Relaxed surfaces of Hf3CO8 (I-42m)

Miller indices refer to the conventional cell with roughly a = 4.8 Å, c = 10.3 Å. A slab's termination, or an adsorbate's site, needn't be the most stable one. Unless it was free, the lattice is the bulk crystal's, which may come from another functional.

A (112) slab (4 C, 12 Hf and 32 O atoms), relaxed in r2SCAN with the first 20 atoms held:
48
Lattice="6.1926 0 0 0 6.8265 0 0 0 25.8816" pbc="T T F"
O 4.51 0 11.173
Hf 2.43 0 11.274
Hf 5.526 1.707 11.274
C 2.43 3.413 11.274
Hf 5.526 5.12 11.274
O 3.081 2.208 11.704
O 3.081 4.619 11.704
O 1.114 3.413 11.85
O 0.562 0 12.686
O 3.153 0 13.227
O 5.339 2.183 13.196
O 5.339 4.644 13.196
O 2.629 3.413 14.021
C 0.549 0 14.122
Hf 3.645 1.707 14.122
Hf 0.549 3.413 14.122
Hf 3.645 5.12 14.122
O 1.2 1.206 14.552
O 1.2 5.621 14.552
O 5.425 0 14.698
O 0.824 0 7.43
O 2.885 2.123 7.506
O 2.885 4.703 7.506
O 0.035 3.413 7.848
Hf 1.183 1.696 8.291
Hf 1.183 5.13 8.291
Hf 4.059 3.413 8.389
O 4.916 1.127 8.849
O 4.916 5.7 8.849
C 4.301 0 8.902
O 3.025 0 9.171
O 2.408 3.413 9.861
O 1.001 1.236 10.292
O 5.089 3.413 10.299
O 1.001 5.591 10.292
O 5.034 3.413 15.504
O 3.432 1.407 16.088
O 1.362 3.413 16.051
O 3.432 5.42 16.088
C 5.397 3.413 16.773
Hf 4.695 0 16.953
Hf 1.772 1.77 17.259
Hf 1.772 5.056 17.259
O 0.568 0 17.436
O 5.606 2.289 17.355
O 5.606 4.537 17.355
O 3.115 0 18.144
O 2.147 3.413 18.349

A (101) slab (6 C, 18 Hf and 48 O atoms), relaxed in r2SCAN with the first 30 atoms held:
72
Lattice="4.8271 0 0 0 11.4058 0 0 0 28.2754" pbc="T T F"
O 1.543 5.55 11.873
O 3.957 11.253 11.873
O 1.543 1.77 12.028
Hf 2.414 3.66 11.951
O 3.957 7.473 12.028
Hf 0 9.363 11.951
Hf 2.414 0.298 13.044
O 3.975 2.292 13.035
Hf 0 6.001 13.044
O 1.561 7.995 13.035
O 3.284 4.814 13.45
O 0.87 10.517 13.45
O 0.852 3.707 13.696
O 3.266 9.409 13.696
C 0 2.639 14.138
C 2.414 8.341 14.138
O 0.852 1.571 14.58
O 3.266 7.273 14.58
O 3.284 0.463 14.825
O 0.87 6.166 14.825
O 3.975 2.985 15.24
Hf 2.414 4.979 15.231
O 1.561 8.688 15.24
Hf 0 10.682 15.231
O 1.543 3.508 16.247
O 3.957 9.21 16.247
Hf 2.414 1.617 16.324
Hf 0 7.32 16.324
O 3.957 5.43 16.402
O 1.543 11.133 16.402
O 4.277 0.864 6.651
O 0.49 9.218 7.443
O 1.849 1.6 7.634
Hf 0.811 11.24 7.555
Hf 3.617 2.037 8.14
O 4.556 3.939 8.226
Hf 0.344 7.578 8.515
O 3.321 7.155 8.781
O 2.338 10.592 8.928
O 1.06 5.534 9.025
C 0.556 4.334 9.135
O 4.7 0.562 9.157
O 0.962 3.527 10.053
C 2.425 10.166 10.094
O 3.289 2.443 10.252
O 0.944 8.084 10.273
O 3.345 9.349 10.42
Hf 2.68 6.713 10.698
Hf 4.769 1.423 10.959
O 3.7 5.028 10.959
O 1.57 10.586 11.015
O 3.983 0.394 17.261
O 1.286 5.952 17.316
Hf 2.356 9.557 17.316
Hf 0.267 4.267 17.578
O 0.932 1.631 17.856
O 3.358 2.896 18.002
O 0.876 8.537 18.024
C 0.012 0.814 18.181
O 3.376 7.453 18.223
C 2.97 6.646 19.141
O 2.286 10.418 19.118
O 4.752 0.388 19.348
O 3.474 5.446 19.25
O 0.907 3.825 19.494
Hf 2.758 3.402 19.76
O 2.142 7.041 20.049
Hf 1.204 8.943 20.135
O 4.263 9.38 20.642
Hf 3.225 11.146 20.721
O 2.903 1.762 20.832
O 1.864 10.116 21.624

A (111) slab (7 C, 21 Hf and 56 O atoms), relaxed in r2SCAN with the first 36 atoms held:
84
Lattice="6.8265 0 0 -3.4133 10.8831 0 0 0 27.1015" pbc="T T F"
O 3.413 6.115 11.343
Hf 0 9.813 11.268
C 3.413 9.813 11.268
O 3.413 3.473 11.499
O -2.208 10.554 11.513
O 2.208 10.554 11.513
Hf -1.707 6.824 12.078
Hf 1.707 6.824 12.078
O 0 5.817 12.247
O 3.413 8.693 12.168
O 1.231 2.241 12.362
O 5.596 2.241 12.362
Hf 0 3.836 12.888
C 3.413 3.836 12.888
O 3.413 0.139 12.963
O 2.208 4.577 13.133
O 4.619 4.577 13.133
O 0 8.379 13.119
Hf 1.707 0.847 13.699
Hf 5.12 0.847 13.699
O 3.413 2.716 13.788
O 3.413 10.723 13.867
O -2.183 7.147 13.982
O 2.183 7.147 13.982
C 0 8.742 14.509
Hf 3.413 8.742 14.509
O 0 5.045 14.584
O 0 2.402 14.74
O -1.206 9.483 14.754
O 1.206 9.483 14.754
Hf -1.707 5.754 15.319
Hf 1.707 5.754 15.319
O 0 7.623 15.409
O 3.413 4.746 15.488
O 2.183 1.17 15.603
O 4.644 1.17 15.603
O -2.128 9.193 7.51
O 2.128 9.193 7.51
O 0 7.162 7.933
Hf 3.413 10.483 8.201
O 2.284 0.612 8.318
O 4.542 0.612 8.318
C 3.413 0.048 8.511
O 3.413 6.604 8.626
Hf -1.656 7.78 8.717
Hf 1.656 7.78 8.717
O 2.107 3.388 9.122
O 4.72 3.388 9.122
O 0 9.737 9.095
O 0 1.285 9.488
Hf 3.413 4.71 9.697
O -1.121 5.614 9.916
O 1.121 5.614 9.916
O 3.413 9.391 9.91
C 0 5.03 10.113
Hf 1.702 1.972 10.35
Hf 5.124 1.972 10.35
O 3.413 0.95 10.634
O 0 3.841 10.679
O -1.243 8.159 10.686
O 1.243 8.159 10.686
C 0 3.11 15.857
O 3.413 10.2 16.102
Hf 3.413 2.647 16.166
O 1.127 3.488 16.335
O 5.7 3.488 16.335
O 3.413 7.476 16.267
O -1.289 6.134 17.243
O 1.289 6.134 17.243
Hf -1.846 10.851 17.193
Hf 1.846 10.851 17.193
Hf 0 7.961 17.539
C 3.413 8.012 17.613
O 0 9.945 17.642
O 3.413 1.705 17.813
O -2.193 8.747 17.76
O 2.193 8.747 17.76
O 0 0.704 18.161
O 3.413 7.059 18.591
Hf -1.64 5.677 19.113
Hf 1.64 5.677 19.113
O 0 4.608 19.439
O 0 7.148 19.38
O 3.413 4.85 19.613

A (103) slab (4 C, 12 Hf and 32 O atoms), relaxed in r2SCAN with the first 18 atoms held:
48
Lattice="4.8271 0 0 -2.4135 8.8952 0 0 0 25.8849" pbc="T T F"
O 3.284 5.233 10.915
O -0.87 8.248 10.984
Hf 0 6.467 11.145
O 3.975 2.761 11.575
Hf 2.414 1.037 11.846
O 1.561 8.208 12.117
Hf 2.414 4.502 12.547
O 1.543 2.721 12.708
O 0.87 5.735 12.777
O -1.561 6.82 13.108
C 2.414 7.967 13.248
O 0.852 0.22 13.388
O 3.284 1.304 13.719
O -0.87 4.319 13.788
Hf 0 2.537 13.949
O 1.561 7.727 14.379
Hf 0 6.003 14.65
O 1.561 4.279 14.921
O 0.846 5.8 7.702
O 1.935 3.378 7.837
O 0.585 8.016 7.873
O 0.635 0.516 8.044
C 0.165 6.835 8.013
Hf 2.17 1.593 8.496
O -1.022 6.611 8.625
Hf 2.335 4.895 9.024
O -0.869 3.234 9.356
Hf 2.407 8.473 9.65
O 1.523 6.677 9.914
O 3.291 0.786 9.979
O 0.927 1.9 10.249
C -0.068 3.057 10.412
O 0.852 4.181 10.539
Hf 2.43 0.467 15.307
O 0.811 1.656 15.527
O -0.945 7.608 15.617
O 3.189 2.75 15.847
C 2.361 3.875 16.041
O 3.371 4.968 16.242
O 0.936 6.292 16.682
O 3.602 0.292 16.882
O 1.528 3.694 17.105
Hf 2.55 7.573 17.124
Hf 0.017 1.904 17.397
Hf -0.229 5.094 17.869
O 1.007 0.347 17.959
O -1.481 6.434 18.534
O -0.53 3.329 18.648
